Relaxed structures from a DFT study of an adlayer of NH2 on Ir(211)

They can include metastable forms and reference structures, such as a clean host or a free molecule. Learned potentials proposed many of the starting structures, and made any amorphous part.

A slab (H32Ir72N16), relaxed in rev-vdW-DF2 with the first 36 atoms held:
120
Lattice="10.5678 0 0 -2.1136 10.3543 0 0 0 25" pbc="T T F"
Ir 9.511 0.863 6
Ir 7.397 2.589 6
Ir 5.284 4.314 6
Ir 3.17 6.04 6
Ir 1.057 7.766 6
Ir -1.057 9.492 6
Ir 3.523 0 6.788
Ir 1.409 1.726 6.788
Ir -0.705 3.451 6.788
Ir 7.75 5.177 6.788
Ir 5.636 6.903 6.788
Ir 3.523 8.629 6.788
Ir 5.988 0.863 7.575
Ir 3.875 2.589 7.575
Ir 1.761 4.314 7.575
Ir -0.352 6.04 7.575
Ir 8.102 7.766 7.575
Ir 5.988 9.492 7.575
Ir 0 0 8.363
Ir 8.454 1.726 8.363
Ir 6.341 3.451 8.363
Ir 4.227 5.177 8.363
Ir 2.114 6.903 8.363
Ir 0 8.629 8.363
Ir 2.466 0.863 9.151
Ir 0.352 2.589 9.151
Ir 8.806 4.314 9.151
Ir 6.693 6.04 9.151
Ir 4.579 7.766 9.151
Ir 2.466 9.492 9.151
Ir 7.045 0 9.938
Ir 4.932 1.726 9.938
Ir 2.818 3.451 9.938
Ir 0.705 5.177 9.938
Ir -1.409 6.903 9.938
Ir 7.045 8.629 9.938
Ir 9.508 0.854 10.704
Ir 7.385 2.557 10.716
Ir 5.284 4.282 10.664
Ir 3.152 6.035 10.669
Ir 1.043 7.738 10.723
Ir -1.074 9.464 10.726
Ir 1.4 1.708 11.508
Ir 9.85 3.447 11.506
Ir 7.748 5.179 11.513
Ir 5.636 6.883 11.482
Ir 3.5 8.64 11.476
Ir 1.403 10.341 11.522
Ir 3.86 2.576 12.314
Ir 1.767 4.306 12.329
Ir -0.342 6.029 12.319
Ir 8.088 7.756 12.348
Ir 5.985 9.497 12.306
Ir 5.984 0.856 12.369
Ir 4.236 5.122 12.919
Ir 0.037 0.057 13.044
Ir 8.509 1.777 13.032
Ir 6.385 3.515 12.996
Ir 0.056 8.674 13.042
Ir 2.133 6.864 13.125
Ir 4.551 7.747 13.734
Ir 0.362 2.613 13.847
Ir 2.461 0.859 13.869
Ir 8.779 4.336 13.881
Ir 6.594 6.039 13.895
Ir 2.467 9.476 13.896
Ir 2.841 3.502 14.637
Ir 0.664 5.181 14.64
Ir 4.799 1.665 14.739
Ir 9.081 6.806 14.733
Ir 6.885 8.52 14.729
Ir 4.857 10.196 14.748
N 5.891 3.319 14.934
N 3.244 6.755 14.912
N 8.174 1.444 15.006
N -0.075 8.207 15.001
N 8.217 10.009 15.019
H 5.226 4.085 15.1
H 3.522 5.789 15.135
H 0.803 7.752 15.28
H 7.673 2.247 15.379
H -1.505 9.615 15.411
H 10.161 0.488 15.598
H 9.027 1.431 15.581
H 6.743 3.456 15.568
H 2.748 7.343 15.642
H -0.119 9.091 15.599
N 2.183 0.315 15.906
N 0.083 2.302 15.928
N 8.195 3.988 15.91
N 6.029 5.888 16
N 2.294 8.836 15.96
H 5.159 6.416 16.113
H -0.265 3.21 16.246
N 1.968 4.629 16.15
N 7.962 7.609 16.224
N 5.932 0.852 16.253
H 1.04 2.288 16.293
N 3.784 2.634 16.278
H 7.89 4.867 16.339
N -0.39 5.932 16.254
N 5.752 9.197 16.326
H 3.066 0.485 16.387
H 1.44 0.775 16.433
H 5.846 4.966 16.408
H 3.194 8.988 16.42
H 1.569 9.284 16.523
H 8.795 3.485 16.568
H 2.494 5.386 16.603
H 7.293 6.9 16.629
H 6.502 1.535 16.769
H 4.375 3.262 16.838
H -0.904 5.266 16.836
H 0.127 6.596 16.845
H 5.247 8.463 16.832
H 5.399 0.293 16.922
H 3.174 2.11 16.913
H 1.534 4.071 16.894
H 8.44 8.225 16.893
H 6.256 9.789 16.999

A slab (H32Ir72N16), relaxed in rev-vdW-DF2 with the first 36 atoms held:
120
Lattice="10.5678 0 0 -2.1136 10.3543 0 0 0 25" pbc="T T F"
Ir 9.511 0.863 6
Ir 7.397 2.589 6
Ir 5.284 4.314 6
Ir 3.17 6.04 6
Ir 1.057 7.766 6
Ir -1.057 9.492 6
Ir 3.523 0 6.788
Ir 1.409 1.726 6.788
Ir -0.705 3.451 6.788
Ir 7.75 5.177 6.788
Ir 5.636 6.903 6.788
Ir 3.523 8.629 6.788
Ir 5.988 0.863 7.575
Ir 3.875 2.589 7.575
Ir 1.761 4.314 7.575
Ir -0.352 6.04 7.575
Ir 8.102 7.766 7.575
Ir 5.988 9.492 7.575
Ir 0 0 8.363
Ir 8.454 1.726 8.363
Ir 6.341 3.451 8.363
Ir 4.227 5.177 8.363
Ir 2.114 6.903 8.363
Ir 0 8.629 8.363
Ir 2.466 0.863 9.151
Ir 0.352 2.589 9.151
Ir 8.806 4.314 9.151
Ir 6.693 6.04 9.151
Ir 4.579 7.766 9.151
Ir 2.466 9.492 9.151
Ir 7.045 0 9.938
Ir 4.932 1.726 9.938
Ir 2.818 3.451 9.938
Ir 0.705 5.177 9.938
Ir -1.409 6.903 9.938
Ir 7.045 8.629 9.938
Ir 9.509 0.848 10.675
Ir 7.377 2.575 10.685
Ir 5.255 4.297 10.72
Ir 3.16 6.016 10.716
Ir 1.049 7.746 10.693
Ir -1.07 9.482 10.679
Ir 1.407 1.71 11.523
Ir 9.851 3.429 11.505
Ir 7.754 5.169 11.511
Ir 5.641 6.914 11.504
Ir 3.509 8.627 11.512
Ir 1.384 10.342 11.523
Ir 5.967 0.875 12.29
Ir 1.768 4.293 12.329
Ir -0.336 6.019 12.303
Ir 8.105 7.772 12.317
Ir 5.993 9.49 12.323
Ir 3.868 2.587 12.376
Ir 8.442 1.698 12.973
Ir 6.391 3.508 13.002
Ir 4.293 5.262 13.037
Ir 2.159 6.947 13.022
Ir -0.025 8.615 12.992
Ir 8.427 10.319 13.003
Ir 0.295 2.527 13.805
Ir 6.733 6.081 13.845
Ir 4.614 7.814 13.841
Ir 2.397 9.476 13.85
Ir 2.405 0.809 13.862
Ir 8.797 4.277 13.866
Ir 7.031 0.028 14.577
Ir -1.369 6.923 14.598
Ir 0.579 5.043 14.746
Ir 4.863 1.565 14.756
Ir 2.677 3.344 14.762
N 6.222 3.004 14.943
Ir 7.113 8.716 14.9
N 3.956 4.883 14.993
N 1.713 6.667 14.977
H 7.105 2.545 15.17
H 1.048 7.405 15.197
H 4.83 4.594 15.429
H 3.77 5.785 15.502
H 6.151 3.857 15.554
H 2.503 6.715 15.64
H -1.074 9.483 15.572
N 8.631 0.116 15.716
H 9.516 1.248 15.666
N -0.187 1.946 15.72
N -1.592 8.594 15.721
N 6.411 5.576 15.839
N 4.197 7.458 15.813
N 1.961 0.489 15.881
N 8.543 3.811 15.941
N 2.066 9.092 15.901
H 0.52 1.295 16.101
H 8.457 2.805 16.094
H 3.433 8.123 16.087
H 1.149 8.679 16.103
N -0.593 5.945 16.225
H 5.679 6.183 16.218
N 6.029 0.67 16.276
H 2.088 1.404 16.317
N 3.886 2.549 16.28
H -0.405 2.746 16.322
N 1.607 4.186 16.316
H 7.657 4.204 16.265
H 7.261 5.857 16.335
H 2.028 10.017 16.33
H 5.015 7.717 16.411
H 0.5 10.226 16.355
H 9.446 5.111 16.59
H 4.458 3.264 16.749
H -1.636 8.412 16.734
H 6.216 10.346 16.699
H 6.539 1.345 16.86
H 2.156 4.85 16.879
H -0.077 6.473 16.94
N 6.649 8.143 16.888
H 3.576 10.257 16.864
H 3.507 1.937 17.01
H 1.088 3.572 16.95
H 7.272 7.395 17.216
H 6.872 8.934 17.509

A slab (H32Ir72N16), relaxed in rev-vdW-DF2 with the first 36 atoms held:
120
Lattice="10.5678 0 0 -2.1136 10.3543 0 0 0 25" pbc="T T F"
Ir 9.511 0.863 6
Ir 7.397 2.589 6
Ir 5.284 4.314 6
Ir 3.17 6.04 6
Ir 1.057 7.766 6
Ir -1.057 9.492 6
Ir 3.523 0 6.788
Ir 1.409 1.726 6.788
Ir -0.705 3.451 6.788
Ir 7.75 5.177 6.788
Ir 5.636 6.903 6.788
Ir 3.523 8.629 6.788
Ir 5.988 0.863 7.575
Ir 3.875 2.589 7.575
Ir 1.761 4.314 7.575
Ir -0.352 6.04 7.575
Ir 8.102 7.766 7.575
Ir 5.988 9.492 7.575
Ir 0 0 8.363
Ir 8.454 1.726 8.363
Ir 6.341 3.451 8.363
Ir 4.227 5.177 8.363
Ir 2.114 6.903 8.363
Ir 0 8.629 8.363
Ir 2.466 0.863 9.151
Ir 0.352 2.589 9.151
Ir 8.806 4.314 9.151
Ir 6.693 6.04 9.151
Ir 4.579 7.766 9.151
Ir 2.466 9.492 9.151
Ir 7.045 0 9.938
Ir 4.932 1.726 9.938
Ir 2.818 3.451 9.938
Ir 0.705 5.177 9.938
Ir -1.409 6.903 9.938
Ir 7.045 8.629 9.938
Ir 9.485 0.842 10.729
Ir 7.376 2.556 10.728
Ir 5.269 4.287 10.683
Ir 3.151 6.033 10.665
Ir 1.04 7.756 10.694
Ir -1.081 9.482 10.71
Ir 1.402 1.71 11.513
Ir 9.852 3.439 11.502
Ir 7.744 5.171 11.451
Ir 5.612 6.901 11.46
Ir 3.514 8.615 11.529
Ir 1.41 10.342 11.523
Ir 3.876 2.578 12.303
Ir 1.772 4.324 12.324
Ir -0.335 6.04 12.295
Ir 8.099 7.79 12.293
Ir 5.978 0.848 12.352
Ir 5.978 9.487 12.355
Ir 4.226 5.179 12.982
Ir 2.107 6.884 12.997
Ir 0 8.641 12.983
Ir 0.032 0.055 13.056
Ir 8.508 1.8 13.075
Ir 6.371 3.514 13.054
Ir 6.667 6.048 13.693
Ir 0.37 2.613 13.849
Ir 8.793 4.345 13.781
Ir 4.557 7.681 13.838
Ir 2.478 0.853 13.863
Ir 2.449 9.424 13.876
Ir 2.856 3.483 14.608
Ir 0.796 5.204 14.668
Ir 4.819 10.258 14.747
Ir 4.816 1.665 14.778
Ir 6.934 8.386 14.803
N -0.316 8.07 14.916
N 5.887 3.389 15.048
N 8.182 9.955 15.021
N 8.118 1.532 15.068
H 0.608 7.658 15.075
H 5.26 4.175 15.273
Ir 9.039 6.5 15.268
H 7.605 2.333 15.422
H -0.314 8.921 15.517
H -1.498 9.739 15.475
H 10.009 0.429 15.553
H 8.952 1.476 15.668
H 6.598 3.428 15.786
N 8.242 4.663 15.813
N 2.469 5.06 15.761
H 3.56 6.197 15.788
N 4.288 6.995 15.81
N 2.115 0.307 15.861
N 0.055 2.353 15.933
H 2.168 7.766 15.873
N 2.213 8.791 15.892
H 9.935 3.059 16.21
H 1.301 9.084 16.247
N 5.784 0.657 16.275
H 1.424 0.93 16.293
N 3.702 2.616 16.283
H 7.299 4.829 16.289
H 5.144 6.628 16.262
N 5.856 9.358 16.271
H 2.983 0.381 16.394
H 0.91 2.681 16.403
H 3.878 7.757 16.368
N -0.015 5.885 16.475
N 7.782 7.524 16.48
H 8.827 4.248 16.552
H 2.257 4.768 16.735
H 3.14 10.201 16.66
H 6.426 10.005 16.833
H 3.12 2.023 16.877
H 4.272 3.24 16.87
H 0.545 6.618 16.928
H 5.347 8.75 16.919
H 6.271 1.217 16.987
H 7.112 6.877 17.006
H 8.203 8.224 17.107
H -0.279 5.208 17.201
N 6.187 5.413 17.511
H 5.212 5.303 17.824
H 6.725 5.252 18.375

A slab (H36Ir72N18), relaxed in rev-vdW-DF2 with the first 36 atoms held:
126
Lattice="10.5678 0 0 -2.1136 10.3543 0 0 0 25" pbc="T T F"
Ir 9.511 0.863 6
Ir 7.397 2.589 6
Ir 5.284 4.314 6
Ir 3.17 6.04 6
Ir 1.057 7.766 6
Ir -1.057 9.492 6
Ir 3.523 0 6.788
Ir 1.409 1.726 6.788
Ir -0.705 3.451 6.788
Ir 7.75 5.177 6.788
Ir 5.636 6.903 6.788
Ir 3.523 8.629 6.788
Ir 5.988 0.863 7.575
Ir 3.875 2.589 7.575
Ir 1.761 4.314 7.575
Ir -0.352 6.04 7.575
Ir 8.102 7.766 7.575
Ir 5.988 9.492 7.575
Ir 0 0 8.363
Ir 8.454 1.726 8.363
Ir 6.341 3.451 8.363
Ir 4.227 5.177 8.363
Ir 2.114 6.903 8.363
Ir 0 8.629 8.363
Ir 2.466 0.863 9.151
Ir 0.352 2.589 9.151
Ir 8.806 4.314 9.151
Ir 6.693 6.04 9.151
Ir 4.579 7.766 9.151
Ir 2.466 9.492 9.151
Ir 7.045 0 9.938
Ir 4.932 1.726 9.938
Ir 2.818 3.451 9.938
Ir 0.705 5.177 9.938
Ir -1.409 6.903 9.938
Ir 7.045 8.629 9.938
Ir 9.495 0.847 10.73
Ir 7.39 2.569 10.723
Ir 5.268 4.299 10.73
Ir 3.163 6.02 10.723
Ir 1.041 7.75 10.73
Ir -1.064 9.472 10.723
Ir 1.389 1.706 11.528
Ir 9.849 3.427 11.525
Ir 7.73 5.157 11.528
Ir 5.622 6.879 11.525
Ir 3.502 8.609 11.528
Ir 1.395 10.33 11.525
Ir 5.967 0.837 12.288
Ir 3.861 2.564 12.271
Ir 1.74 4.288 12.288
Ir -0.366 6.015 12.271
Ir 8.081 7.739 12.288
Ir 5.974 9.467 12.271
Ir 0.044 0.031 13.06
Ir 8.515 1.754 13.081
Ir 6.385 3.483 13.06
Ir 4.288 5.206 13.081
Ir 2.158 6.934 13.06
Ir 0.061 8.657 13.081
Ir 2.506 0.911 13.857
Ir 0.388 2.63 13.905
Ir 8.846 4.362 13.858
Ir 6.729 6.081 13.905
Ir 4.619 7.814 13.857
Ir 2.502 9.533 13.905
Ir 4.886 1.693 14.611
Ir 2.801 3.403 14.608
Ir 0.659 5.144 14.612
Ir 9.142 6.854 14.609
Ir 6.999 8.595 14.611
Ir 4.915 10.306 14.609
N 8.209 1.444 15.021
N 6.241 3.082 15.023
N 3.982 4.896 15.021
N 2.013 6.533 15.022
N -0.246 8.347 15.021
N 8.354 9.984 15.022
H 7.085 2.506 15.298
H 2.857 5.958 15.298
H -1.37 9.409 15.298
H 10.373 0.475 15.63
H 9.008 1.195 15.604
H 6.147 3.928 15.63
H 4.781 4.645 15.604
H 1.919 7.378 15.63
H 0.554 8.098 15.604
N 2.249 0.563 15.931
N 0.165 2.187 15.934
N 8.59 4.014 15.932
N 6.505 5.638 15.934
N 4.362 7.465 15.931
N 2.278 9.089 15.935
H 8.43 3.006 16.044
H 4.204 6.457 16.04
H -0.023 9.909 16.041
H 1.402 1.051 16.268
H 7.744 4.503 16.269
H 3.515 7.953 16.268
H 3.107 0.899 16.437
H 0.99 2.621 16.396
H 9.966 2.645 16.412
H 9.448 4.349 16.437
H 5.738 6.096 16.412
H 7.33 6.072 16.396
H 5.22 7.801 16.436
H 1.512 9.549 16.412
H 3.103 9.523 16.396
N 4.711 1.546 16.668
N 2.632 3.312 16.671
N 0.484 4.997 16.668
N 8.972 6.763 16.671
N 6.824 8.447 16.668
N 4.744 10.214 16.671
H 5.337 0.791 17
H 1.111 4.243 17.001
H 7.451 7.694 17
H 7.274 0.717 17.059
H 5.101 2.402 17.085
H 3.21 2.547 17.05
H 3.05 4.17 17.057
H 0.873 5.854 17.085
H -1.018 5.998 17.051
H -1.177 7.62 17.058
H 7.212 9.304 17.086
H 5.322 9.449 17.051

A slab (H36Ir72N18), relaxed in rev-vdW-DF2 with the first 36 atoms held:
126
Lattice="10.5678 0 0 -2.1136 10.3543 0 0 0 25" pbc="T T F"
Ir 9.511 0.863 6
Ir 7.397 2.589 6
Ir 5.284 4.314 6
Ir 3.17 6.04 6
Ir 1.057 7.766 6
Ir -1.057 9.492 6
Ir 3.523 0 6.788
Ir 1.409 1.726 6.788
Ir -0.705 3.451 6.788
Ir 7.75 5.177 6.788
Ir 5.636 6.903 6.788
Ir 3.523 8.629 6.788
Ir 5.988 0.863 7.575
Ir 3.875 2.589 7.575
Ir 1.761 4.314 7.575
Ir -0.352 6.04 7.575
Ir 8.102 7.766 7.575
Ir 5.988 9.492 7.575
Ir 0 0 8.363
Ir 8.454 1.726 8.363
Ir 6.341 3.451 8.363
Ir 4.227 5.177 8.363
Ir 2.114 6.903 8.363
Ir 0 8.629 8.363
Ir 2.466 0.863 9.151
Ir 0.352 2.589 9.151
Ir 8.806 4.314 9.151
Ir 6.693 6.04 9.151
Ir 4.579 7.766 9.151
Ir 2.466 9.492 9.151
Ir 7.045 0 9.938
Ir 4.932 1.726 9.938
Ir 2.818 3.451 9.938
Ir 0.705 5.177 9.938
Ir -1.409 6.903 9.938
Ir 7.045 8.629 9.938
Ir 9.492 0.84 10.704
Ir 7.388 2.566 10.69
Ir 5.265 4.301 10.692
Ir 3.15 6.011 10.717
Ir 1.043 7.733 10.701
Ir -1.089 9.472 10.697
Ir 3.51 0.011 11.45
Ir 1.407 1.73 11.507
Ir 9.853 3.447 11.525
Ir 5.638 6.88 11.526
Ir 3.536 8.607 11.467
Ir 7.732 5.151 11.564
Ir 6.003 0.877 12.313
Ir 1.746 4.306 12.319
Ir -0.368 6.037 12.339
Ir 8.093 7.761 12.323
Ir 5.983 9.473 12.34
Ir 3.871 2.586 12.358
Ir 0.049 0.062 12.986
Ir 8.476 1.765 13.01
Ir 6.326 3.425 12.989
Ir 4.273 5.197 13.026
Ir 2.156 6.973 13.032
Ir 0.047 8.69 12.96
Ir 2.455 9.513 13.696
Ir 0.348 2.602 13.849
Ir 2.505 0.844 13.872
Ir 8.773 4.284 13.923
Ir 6.682 5.983 13.918
Ir 4.582 7.749 13.851
Ir 0.645 5.121 14.735
Ir 6.981 8.519 14.734
Ir 2.715 3.334 14.755
Ir 9.074 6.786 14.756
Ir 4.736 10.179 14.758
Ir 4.88 1.603 14.886
N -0.166 8.251 14.891
N 8.198 10.069 14.931
N 8.052 1.412 14.953
N 4.146 4.716 14.982
N 1.948 6.614 15.024
H 0.72 7.909 15.231
H 7.426 2.148 15.26
H 4.957 4.176 15.305
H 2.887 6.344 15.343
H -1.483 9.844 15.375
H 10.067 0.576 15.458
H -0.284 9.112 15.501
H 8.873 1.415 15.579
H 6.74 3.462 15.557
H 4.068 5.547 15.612
H 1.788 7.31 15.842
N 4.238 7.274 15.814
N 2.213 0.176 15.881
N -0.015 2.143 15.864
N 5.99 2.959 16.041
N 8.626 3.941 16.024
N 6.384 5.807 16.01
N 5.53 0.252 16.296
H 0.903 2.015 16.288
N 3.625 2.39 16.314
H -0.411 3.002 16.27
H 8.45 2.992 16.343
N 1.721 4.301 16.289
H 5.999 4.917 16.344
N -0.39 5.977 16.272
H 5.132 6.952 16.25
N 8.121 7.816 16.299
H 3.675 7.944 16.345
N 5.909 9.395 16.259
H 0.96 10.21 16.336
H 7.855 4.48 16.408
H 7.3 5.881 16.445
H 1.654 0.693 16.563
H 2.798 9.801 16.633
H 8.723 8.52 16.745
H 3.08 1.705 16.837
H 2.281 4.995 16.801
H -0.887 5.209 16.762
H 6.442 10.082 16.808
H 6.383 2.525 16.888
H 4.16 3.022 16.923
H 0.159 6.634 16.854
H 5.412 8.746 16.876
H 1.198 3.734 16.961
H 7.565 7.353 17.023
H 5.973 0.687 17.122
N 1.8 8.342 17.264
H 0.965 8.7 17.751
H 2.356 7.924 18.025

A slab (H36Ir72N18), relaxed in rev-vdW-DF2 with the first 36 atoms held:
126
Lattice="10.5678 0 0 -2.1136 10.3543 0 0 0 25" pbc="T T F"
Ir 9.511 0.863 6
Ir 7.397 2.589 6
Ir 5.284 4.314 6
Ir 3.17 6.04 6
Ir 1.057 7.766 6
Ir -1.057 9.492 6
Ir 3.523 0 6.788
Ir 1.409 1.726 6.788
Ir -0.705 3.451 6.788
Ir 7.75 5.177 6.788
Ir 5.636 6.903 6.788
Ir 3.523 8.629 6.788
Ir 5.988 0.863 7.575
Ir 3.875 2.589 7.575
Ir 1.761 4.314 7.575
Ir -0.352 6.04 7.575
Ir 8.102 7.766 7.575
Ir 5.988 9.492 7.575
Ir 0 0 8.363
Ir 8.454 1.726 8.363
Ir 6.341 3.451 8.363
Ir 4.227 5.177 8.363
Ir 2.114 6.903 8.363
Ir 0 8.629 8.363
Ir 2.466 0.863 9.151
Ir 0.352 2.589 9.151
Ir 8.806 4.314 9.151
Ir 6.693 6.04 9.151
Ir 4.579 7.766 9.151
Ir 2.466 9.492 9.151
Ir 7.045 0 9.938
Ir 4.932 1.726 9.938
Ir 2.818 3.451 9.938
Ir 0.705 5.177 9.938
Ir -1.409 6.903 9.938
Ir 7.045 8.629 9.938
Ir 9.49 0.854 10.685
Ir 7.372 2.576 10.698
Ir 5.257 4.303 10.701
Ir 3.158 6.02 10.709
Ir 1.031 7.758 10.708
Ir -1.077 9.463 10.714
Ir 1.386 1.702 11.474
Ir 9.84 3.453 11.5
Ir 7.72 5.162 11.481
Ir 5.609 6.9 11.507
Ir 3.505 8.618 11.485
Ir 1.378 10.351 11.504
Ir 5.991 0.86 12.328
Ir 3.869 2.562 12.309
Ir 1.741 4.31 12.279
Ir -0.351 6.008 12.312
Ir 8.088 7.769 12.289
Ir 5.984 9.485 12.373
Ir 0.012 0.06 12.992
Ir 8.415 1.698 13.012
Ir 6.375 3.484 12.991
Ir 2.142 6.955 12.981
Ir 4.244 5.204 13.096
Ir 0.023 8.665 13.109
Ir 0.345 2.59 13.759
Ir 8.771 4.336 13.844
Ir 6.721 6.069 13.777
Ir 2.489 9.506 13.78
Ir 2.433 0.933 13.856
Ir 4.55 7.822 13.861
Ir 2.793 3.399 14.648
Ir 9.165 6.853 14.649
Ir 7.116 0.006 14.812
N 6.027 3.009 14.876
N 1.74 6.396 14.874
N 7.932 10.082 14.911
Ir 4.838 1.446 14.963
Ir 0.52 4.849 15.041
Ir 6.905 8.373 15.039
N 4.19 4.753 15.077
N -0.242 8.404 15.115
H 9.506 0.549 15.206
H 6.91 2.601 15.189
H 5.074 4.22 15.322
H 2.615 6.107 15.307
H 1.452 7.184 15.446
H -0.537 9.288 15.59
H -1.85 9.982 15.552
N 0.03 2.928 15.749
H 4.021 5.578 15.7
H 0.588 8.202 15.68
N 2.143 9.92 15.742
N 1.847 0.609 15.846
N 6.437 6.472 15.766
N 3.96 7.352 15.813
H 0.943 1.072 15.941
N 8.144 4.164 15.88
H 7.128 4.3 15.887
H 3.065 7.819 15.978
H 9.689 2.546 16.058
H 1.196 9.951 16.14
N 8.131 1.384 16.172
H 8.307 3.214 16.248
H 5.499 6.38 16.166
H 2.406 1.26 16.433
H 0.792 2.71 16.412
H 7.18 6.23 16.438
H 4.537 7.928 16.434
H 2.904 9.623 16.4
H 8.574 4.938 16.45
H 7.303 1.67 16.73
N 2.627 3.113 16.679
N 8.994 6.582 16.702
N 4.511 9.781 16.756
H 8.582 0.757 16.852
N 5.247 1.816 16.979
N 0.922 5.173 17.04
N 7.333 8.698 17.038
H 5.336 2.83 17.11
H 3.557 3.127 17.101
H 2.122 3.939 17.076
H -0.639 6.529 17.107
H 8.573 7.463 17.066
H 6.328 0.286 17.249
H 5.361 9.461 17.229
H 1.226 6.125 17.271
H 7.45 9.674 17.323
H 4.469 1.507 17.573
H 0.132 4.941 17.649
H 6.682 8.257 17.695

A slab (H36Ir72N18), relaxed in rev-vdW-DF2 with the first 36 atoms held:
126
Lattice="10.5678 0 0 -2.1136 10.3543 0 0 0 25" pbc="T T F"
Ir 9.511 0.863 6
Ir 7.397 2.589 6
Ir 5.284 4.314 6
Ir 3.17 6.04 6
Ir 1.057 7.766 6
Ir -1.057 9.492 6
Ir 3.523 0 6.788
Ir 1.409 1.726 6.788
Ir -0.705 3.451 6.788
Ir 7.75 5.177 6.788
Ir 5.636 6.903 6.788
Ir 3.523 8.629 6.788
Ir 5.988 0.863 7.575
Ir 3.875 2.589 7.575
Ir 1.761 4.314 7.575
Ir -0.352 6.04 7.575
Ir 8.102 7.766 7.575
Ir 5.988 9.492 7.575
Ir 0 0 8.363
Ir 8.454 1.726 8.363
Ir 6.341 3.451 8.363
Ir 4.227 5.177 8.363
Ir 2.114 6.903 8.363
Ir 0 8.629 8.363
Ir 2.466 0.863 9.151
Ir 0.352 2.589 9.151
Ir 8.806 4.314 9.151
Ir 6.693 6.04 9.151
Ir 4.579 7.766 9.151
Ir 2.466 9.492 9.151
Ir 7.045 0 9.938
Ir 4.932 1.726 9.938
Ir 2.818 3.451 9.938
Ir 0.705 5.177 9.938
Ir -1.409 6.903 9.938
Ir 7.045 8.629 9.938
Ir 9.497 0.838 10.705
Ir 7.366 2.576 10.709
Ir 5.27 4.288 10.715
Ir 3.141 6.03 10.713
Ir 1.038 7.744 10.716
Ir -1.081 9.476 10.711
Ir 1.385 1.72 11.509
Ir 9.845 3.438 11.476
Ir 7.722 5.17 11.514
Ir 5.618 6.882 11.479
Ir 3.503 8.626 11.504
Ir 1.386 10.338 11.484
Ir 5.994 0.838 12.323
Ir 3.861 2.592 12.296
Ir 1.761 4.285 12.313
Ir -0.363 6.036 12.288
Ir 8.107 7.733 12.328
Ir 5.978 9.493 12.289
Ir 8.489 1.783 12.974
Ir 4.255 5.23 12.99
Ir 0.018 8.693 13.011
Ir 0.02 0.03 13.076
Ir 6.359 3.485 13.107
Ir 2.146 6.948 13.072
Ir 2.49 0.875 13.784
Ir 8.831 4.318 13.782
Ir 4.606 7.778 13.777
Ir 0.326 2.639 13.872
Ir 6.657 6.105 13.88
Ir 2.442 9.547 13.864
Ir 4.905 1.695 14.666
Ir 0.661 5.092 14.676
Ir 7.03 8.595 14.666
N 8.1 1.294 14.886
N 3.77 4.828 14.903
N -0.282 8.122 14.925
Ir 2.673 3.175 14.995
Ir 8.988 6.63 14.988
N 1.759 6.679 15.032
Ir 4.778 10.083 14.986
N 6.098 3.231 15.124
H 0.648 7.59 15.149
N 8.314 10.079 15.085
H 3.222 5.619 15.228
H 8.948 1.024 15.367
H 7.806 2.119 15.395
H 4.57 4.767 15.531
H -1.371 9.757 15.463
H 10.264 0.609 15.643
H 5.847 4.144 15.58
H -0.405 8.808 15.674
N 2.226 1.269 15.784
H 6.862 2.966 15.753
N 8.551 4.713 15.764
H 2.429 6.702 15.816
N 4.355 8.178 15.767
N -0.231 2.295 15.893
N 6.065 5.78 15.889
N 1.873 9.327 16.001
H 9.466 2.801 16.074
H 5.255 6.379 16.061
H 1.029 9.894 16.119
H 1.308 1.243 16.239
H 7.638 4.665 16.22
H 3.477 8.052 16.265
H 1.668 8.367 16.295
H 3.055 1.2 16.445
H 9.37 4.593 16.42
H 5.203 8.085 16.412
H 0.425 2.795 16.499
H 6.764 6.167 16.53
H 2.577 9.75 16.614
N 4.688 1.522 16.736
N 0.463 4.974 16.739
N 6.79 8.432 16.727
N 6.984 0.128 17.014
N 2.765 3.591 17.017
N 9.04 6.983 17.024
H 5.492 0.957 17.093
H 4.855 2.455 17.128
H 1.244 4.374 17.092
H 0.698 5.904 17.115
H 7.513 7.773 17.085
H 7.064 9.335 17.134
H 7.653 0.885 17.214
H 3.466 4.314 17.225
H -0.933 7.789 17.262
H 3.059 2.765 17.547
H -1.092 6.18 17.493
H 5.248 9.662 17.501
